Relaxed structures from a DFT study of an O vacancy in a stack of amorphous HfO2 between TiN(001) electrodes with 5.2 more O per nm²

They can include metastable forms and reference structures, such as a clean host or a free molecule. Learned potentials proposed many of the starting structures, and made any amorphous part.

A periodic cell (Hf53N65O118Ti65), relaxed in HSE06:
301
Lattice="10.79 0 0 0 10.79 0 0.7237 -0.3621 28.615" pbc="T T T"
Ti 1.734 1.539 0.004
Ti 3.399 3.981 0.035
Ti 0.927 5.593 0.003
Ti 5.153 6.49 0.015
Ti 4.342 10.661 0.039
Ti 10.075 3.134 0.075
N 9.657 5.217 0.115
N 2.969 6.079 0.149
N 7.185 6.894 0.139
Ti 2.433 8.146 0.078
N 8.832 9.384 0.127
N 2.077 10.209 0.06
N 6.317 0.283 0.21
N 3.843 1.922 0.169
N 7.953 2.732 0.222
N 1.333 3.546 0.218
N 5.511 4.43 0.214
N 0.507 7.691 0.193
N 4.754 8.596 0.191
N 10.437 1.118 0.259
Ti 6.388 0.32 2.245
N 8.397 0.669 2.227
N 1.755 1.489 2.198
N 5.911 2.333 2.177
Ti 7.918 2.75 2.25
N 10.056 3.165 2.209
N 3.417 3.994 2.185
N 7.583 4.824 2.195
N 0.926 5.644 2.199
N 5.084 6.498 2.201
N 9.223 7.308 2.184
Ti 0.448 7.757 2.243
N 2.574 8.164 2.165
Ti 4.703 8.609 2.227
N 6.763 8.978 2.198
Ti 8.86 9.374 2.229
N 0.078 9.81 2.238
Ti 2.077 10.207 2.22
N 4.245 10.635 2.174
Ti 10.398 1.032 2.251
Ti 3.909 1.902 2.256
Ti 1.382 3.554 2.29
Ti 5.488 4.362 2.259
Ti 9.668 5.274 2.269
Ti 2.956 6.089 2.255
Ti 7.217 6.876 2.258
N 6.322 0.256 4.341
N 10.469 1.087 4.344
Ti 1.72 1.525 4.317
N 3.83 1.921 4.331
Ti 5.927 2.324 4.341
N 7.987 2.741 4.34
Ti 10.063 3.116 4.323
Ti 3.413 4.006 4.304
N 5.504 4.409 4.332
Ti 7.586 4.837 4.329
N 9.638 5.238 4.329
Ti 0.909 5.615 4.313
N 3.007 6.063 4.316
Ti 5.108 6.52 4.327
N 7.161 6.906 4.308
N 0.511 7.733 4.334
Ti 2.636 8.138 4.312
N 4.661 8.566 4.311
Ti 6.697 8.967 4.332
N 8.809 9.401 4.331
N 2.175 10.224 4.308
Ti 4.227 10.612 4.292
Ti 8.428 0.666 4.362
N 1.342 3.582 4.35
Ti 9.193 7.344 4.355
Ti 10.898 9.861 4.375
Ti 10.459 1.101 6.431
Ti 3.866 1.894 6.434
Ti 7.958 2.744 6.433
N 10.069 3.165 6.445
Ti 1.387 3.568 6.407
Ti 5.473 4.313 6.395
Ti 9.692 5.244 6.413
Ti 2.951 6.056 6.381
N 5.083 6.476 6.423
Ti 7.198 6.881 6.368
Ti 0.505 7.748 6.428
Ti 4.654 8.638 6.38
Ti 8.803 9.402 6.429
Ti 2.182 10.249 6.411
N 4.252 10.638 6.431
Ti 6.312 0.303 6.453
N 8.396 0.679 6.486
N 1.761 1.512 6.469
N 5.912 2.319 6.491
N 3.423 3.983 6.458
N 7.576 4.818 6.457
N 0.932 5.651 6.461
N 9.23 7.33 6.484
N 2.594 8.156 6.453
N 6.73 8.979 6.469
N 10.89 9.825 6.496
N 9.629 5.255 8.435
N 2.983 6.043 8.413
N 7.168 6.894 8.426
N 6.311 0.26 8.536
N 10.506 1.106 8.498
N 3.824 1.93 8.469
N 7.972 2.754 8.471
N 1.372 3.592 8.521
N 5.541 4.367 8.478
Ti 5.118 6.444 8.479
N 0.531 7.773 8.504
N 4.633 8.56 8.484
N 8.782 9.396 8.512
N 2.196 10.244 8.467
Ti 7.62 4.845 8.645
Ti 9.162 7.38 8.621
Ti 2.665 8.125 8.59
Ti 10.96 9.877 8.633
Ti 0.942 5.62 8.693
Ti 6.638 8.923 8.745
Ti 8.411 0.657 8.794
Ti 1.754 1.556 8.802
Ti 5.934 2.327 8.788
Ti 10.057 3.157 8.825
Ti 3.412 3.985 8.815
Ti 4.21 -0.069 8.967
O 5.037 6.165 10.309
O 0.665 5.81 10.445
O 8.587 0.826 10.511
O 9.968 3.434 10.515
O 7.624 4.912 10.527
O 9.313 7.373 10.518
O 2.649 7.981 10.456
O 6.397 8.546 10.549
O 0.266 9.811 10.488
O 5.713 2.452 10.558
O 3.688 3.856 10.592
O 4.15 0.233 10.651
O 1.859 1.499 10.666
Hf 0.632 7.857 11.241
Hf 5.754 4.446 11.261
Hf 9.633 5.231 11.559
Hf 4.368 7.604 11.573
Hf 3.748 2.038 11.923
Hf 7.932 8.409 11.901
Hf 1.009 0.21 12.041
O 7.356 10.357 12.378
Hf 8.431 1.297 12.457
O 7.312 2.88 12.554
O 9.726 8.89 12.65
O 1.597 9.126 12.612
O 5.486 6.098 12.69
O 10.893 6.562 12.661
O 8.306 6.47 12.793
O 2.99 6.811 12.833
O 10.433 1.341 12.928
O 2.415 3.463 13.009
O 4.861 3.641 12.973
O 4.527 9.006 12.957
O 2.553 0.865 13.134
O 10.036 4.147 13.124
O 4.977 1.143 13.557
O 6.988 8.271 13.721
Hf 3.391 5.144 13.883
Hf 6.102 10.111 14.009
Hf 0.704 3.299 14.106
Hf 9.759 7.451 14.11
Hf 2.818 8.607 14.222
O 7.513 1.048 14.45
Hf 6.295 2.765 14.376
Hf 6.654 6.294 14.404
O 7.39 4.455 14.703
O 1.629 4.942 14.949
O 0.811 7.801 14.941
Hf 3.337 0.936 15.174
O 4.916 5.236 15.21
O 4.393 9.857 15.233
O 1.888 10.119 15.227
O 8.573 6.451 15.523
O 3.208 7.016 15.472
O 9.266 8.869 15.497
O 1.729 2.107 15.561
O 10.105 0.655 15.847
O 10.188 3.313 15.796
O 4.792 2.38 15.85
O 6.843 9.917 15.998
O 6.216 7.294 16.179
Hf 8.722 4.507 16.347
Hf 11.012 9.559 16.267
O 7.404 2.695 16.417
Hf 8.211 0.709 16.518
Hf 1.385 6.481 16.517
Hf 7.903 8.207 17.047
Hf 11.175 1.984 17.12
Hf 4.574 6.391 17.062
O 3.549 0.423 17.19
O 10.507 5.507 17.165
Hf 5.093 9.817 17.295
O 0.647 8.037 17.498
Hf 5.702 2.749 17.665
O 4.041 8.234 17.677
O 9.001 9.893 17.736
O 0.797 0.056 17.831
O 5.78 4.756 17.847
O 6.463 0.779 17.887
O 2.741 5.818 17.871
O 9.382 1.668 18.129
O 8.442 4.309 18.323
O 8.207 6.677 18.307
O 6.516 8.852 18.482
O 1.727 2.211 18.631
Hf 2.645 0.411 19.028
Hf 9.979 5.857 19.089
O 4.54 2.045 19.207
O 4.928 6.471 19.381
O 4.566 10.232 19.429
Hf 10.092 10.502 19.409
O 10.697 3.935 19.459
O 6.835 2.828 19.612
Hf 6.887 5.484 19.582
Hf 8.899 2.849 19.851
O 9.676 8.428 19.869
Hf 6.293 0.665 19.958
Hf 2.922 6.115 20.007
O 0.923 6.561 19.993
O 1.308 9.904 19.976
O 2.947 4.114 20.124
O 8.324 0.665 20.324
Hf 5.264 8.351 20.26
O 10.598 1.514 20.492
Hf 1.294 2.953 20.633
O 8.672 5.059 20.619
O 7.141 7.292 20.585
O 3.075 8.019 20.795
O 2.687 1.324 20.86
Hf 4.456 3.036 20.995
Hf 0.771 8.325 21.089
O 5.666 4.631 21.34
O 6.441 9.765 21.251
Hf 8.491 8.492 21.578
O 10.165 9.912 21.595
O 5.543 1.448 21.715
O 8.926 2.885 21.963
O 0.589 4.31 22.049
O 2.989 5.909 22.145
O 9.861 7.15 22.105
O 5.229 7.402 22.174
Hf 9.599 0.971 22.367
O 2.989 3.005 22.511
O 3.918 9.993 22.464
Hf 9.435 4.973 22.66
Hf 2.743 0.821 22.88
O 0.724 1.401 23.006
O 1.408 8.354 23.038
O 8.131 10.319 22.965
Hf 5.845 -0.108 23.13
Hf 3.481 7.849 23.084
Hf 5.868 5.592 23.174
O 7.728 5.946 23.19
Hf 2.019 4.718 23.464
O 4.263 1.211 24.179
O 10.873 5.746 24.201
O 6.835 1.173 24.416
O 6.439 3.791 24.351
O 9.302 3.865 24.435
O 3.942 4.463 24.429
O 9.471 1.163 24.525
O 6.514 9.252 24.479
O 1.896 -0.002 24.607
O 2.412 6.577 24.626
O 4.969 6.779 24.598
O 9.652 8.819 24.631
O 3.952 9.028 24.743
Hf 11.229 7.713 24.781
O 1.214 3.364 24.867
Hf 8.288 10.152 25.106
Hf 11.409 1.47 25.236
Hf 4.922 2.814 25.174
Hf 7.959 2.608 25.302
Hf 10.503 4.615 25.961
Hf 5.548 8.269 25.968
Hf 3.668 5.759 26.086
Hf 2.923 9.919 26.157
O 1.215 8.822 26.396
O 10.177 6.662 26.606
O 8.165 0.889 26.669
O 6.276 2.463 26.673
O 7.478 8.791 26.746
O 10.311 -0.19 26.788
O 2.263 1.054 26.799
O 10.631 2.677 26.827
O 4.059 3.782 26.808
O 8.494 4.229 26.764
O 1.689 5.235 26.793
O 5.66 6.26 26.849
O 4.912 10.14 26.822
O 3.573 7.778 26.866
Ti 11.294 9.615 28.053
Ti 9.053 0.448 28.2
Ti 6.593 2.014 28.414
Ti 9.993 6.872 28.389
Ti 8.288 4.444 28.535
Ti 7.518 8.61 28.559
